Relaxed crystal structures

CaTiSiO5 (C2/c), relaxed in PBE:
{"group": "C2/c", "cell": {"a": 6.661, "b": 8.759, "c": 7.12, "beta": 114.07}, "sites": [["Ca", "4e", 0, 0.1721, 0.25], ["Ti", "4b", 0.5, 0, 0.5], ["Si", "4e", 0, 0.18, 0.75], ["O", "4e", 0.5, 0.0686, 0.75], ["O", "8f", 0.1862, 0.0629, 0.9075], ["O", "8f", 0.4013, 0.2137, 0.3847]]}

LiTaSiO5 (Cc), relaxed in PBE:
{"group": "Cc", "cell": {"a": 7.199, "b": 8.224, "c": 7.437, "beta": 116.35}, "sites": [["Li", "4a", 0.11, 0.2032, 0.365], ["Ta", "4a", 0.4895, 0.0014, 0.5057], ["Si", "4a", -0.0164, 0.1549, 0.7476], ["O", "4a", 0.4882, 0.0806, 0.7514], ["O", "4a", 0.1758, 0.034, 0.8823], ["O", "4a", 0.7855, 0.0401, 0.6126], ["O", "4a", 0.4179, 0.2246, 0.3871], ["O", "4a", 0.5384, 0.2308, 0.0952]]}

HfWSiO7 (P63mc), relaxed in PBE:
{"group": "P6_3mc", "cell": {"a": 5.719, "c": 13.998}, "sites": [["Hf", "2a", 0, 0, 0], ["W", "2b", "1/3", "2/3", 0.1511], ["Si", "2b", "1/3", "2/3", 0.403], ["O", "2b", "1/3", "2/3", 0.2816], ["O", "6c", 0.1659, 0.8341, 0.1071], ["O", "6c", 0.1764, 0.8236, 0.4343]]}

Ta2SiO7 (F222), relaxed in PBE:
{"group": "F222", "cell": {"a": 12.946, "b": 3.933, "c": 11.567}, "sites": [["Ta", "8e", 0.1472, 0, 0], ["Si", "4c", 0.25, 0.25, 0.25], ["O", "4a", 0, 0, 0], ["O", "8e", 0.3233, 0, 0], ["O", "16k", 0.1737, 0.0266, 0.1648]]}

LaTaSiO6 (C2/c), relaxed in PBE:
{"group": "C2/c", "cell": {"a": 5.078, "b": 17.447, "c": 5.572, "beta": 89.91}, "sites": [["La", "4e", 0, 0.072, 0.25], ["Ta", "4c", 0.25, 0.25, 0], ["Si", "4e", 0, 0.4158, 0.25], ["O", "4e", 0, 0.2113, 0.25], ["O", "4e", 0, 0.7697, 0.25], ["O", "8f", 0.132, 0.3608, 0.035], ["O", "8f", 0.2392, 0.4638, 0.3812]]}

LaTaSiO6 (P1), no spin, relaxed in PBE:
{"group": "P1", "cell": {"a": 5.043, "b": 9.067, "c": 5.512, "alpha": 91.42, "beta": 90.3, "gamma": 74.51}, "sites": [["La", "1a", 0.928, 0.144, 0.25], ["La", "1a", 0.068, 0.8512, 0.7377], ["Ta", "1a", -0.0114, 0.4947, -0.0076], ["Ta", "1a", 0.4927, 0.4992, 0.498], ["Si", "1a", 0.5786, 0.8287, 0.2349], ["Si", "1a", 0.4163, 0.1654, 0.7496], ["O", "1a", 0.7413, 0.4206, 0.1978], ["O", "1a", 0.2555, 0.5737, 0.7774], ["O", "1a", 0.1915, 0.5327, 0.2727], ["O", "1a", 0.8283, 0.4596, 0.6842], ["O", "1a", 0.7658, 0.7171, 0.0158], ["O", "1a", 0.4961, 0.7198, 0.447], ["O", "1a", 0.2243, 0.2743, 0.9677], ["O", "1a", 0.4976, 0.2769, 0.5403], ["O", "1a", 0.7738, 0.9245, 0.3706], ["O", "1a", 0.2933, 0.925, 0.1043], ["O", "1a", 0.2256, 0.0682, 0.6105], ["O", "1a", 0.7031, 0.0703, 0.8791]]}

LaTaSiO6 (C2221), relaxed in PBE:
{"group": "C222_1", "cell": {"a": 5.347, "b": 18.311, "c": 5.264}, "sites": [["La", "4b", 0, 0.3219, 0.25], ["Ta", "4a", 0.2501, 0, 0], ["Si", "4b", 0, 0.1545, 0.25], ["O", "4b", 0, 0.461, 0.25], ["O", "4b", 0, 0.9838, 0.25], ["O", "8c", 0.2218, 0.1071, 0.1014], ["O", "8c", 0.853, 0.2071, 0.0467]]}

LaTaSiO6 (P-1), no spin, relaxed in PBE:
{"group": "P-1", "cell": {"a": 5.045, "b": 9.065, "c": 5.505, "alpha": 91.41, "beta": 90.08, "gamma": 74.51}, "sites": [["La", "2i", 0.9298, 0.1467, 0.2564], ["Ta", "1c", 0, 0.5, 0], ["Ta", "1h", 0.5, 0.5, 0.5], ["Si", "2i", 0.5809, 0.8319, 0.2425], ["O", "2i", 0.7414, 0.4242, 0.2091], ["O", "2i", 0.1795, 0.5371, 0.296], ["O", "2i", 0.7707, 0.7214, 0.0232], ["O", "2i", 0.4989, 0.7216, 0.4534], ["O", "2i", 0.7739, 0.9282, 0.3798], ["O", "2i", 0.2951, 0.9274, 0.1127]]}

YTaSiO6 (P-1), relaxed in PBE:
{"group": "P-1", "cell": {"a": 4.958, "b": 8.74, "c": 5.386, "alpha": 91.49, "beta": 90.35, "gamma": 73.87}, "sites": [["Y", "2i", 0.9266, 0.1415, 0.2547], ["Ta", "1c", 0, 0.5, 0], ["Ta", "1h", 0.5, 0.5, 0.5], ["Si", "2i", 0.5762, 0.8426, 0.2402], ["O", "2i", 0.7322, 0.4152, 0.1969], ["O", "2i", 0.1594, 0.5403, 0.3113], ["O", "2i", 0.7687, 0.7306, 0.0135], ["O", "2i", 0.4849, 0.7303, 0.4518], ["O", "2i", 0.7796, 0.9338, 0.3924], ["O", "2i", 0.2826, 0.9377, 0.0998]]}
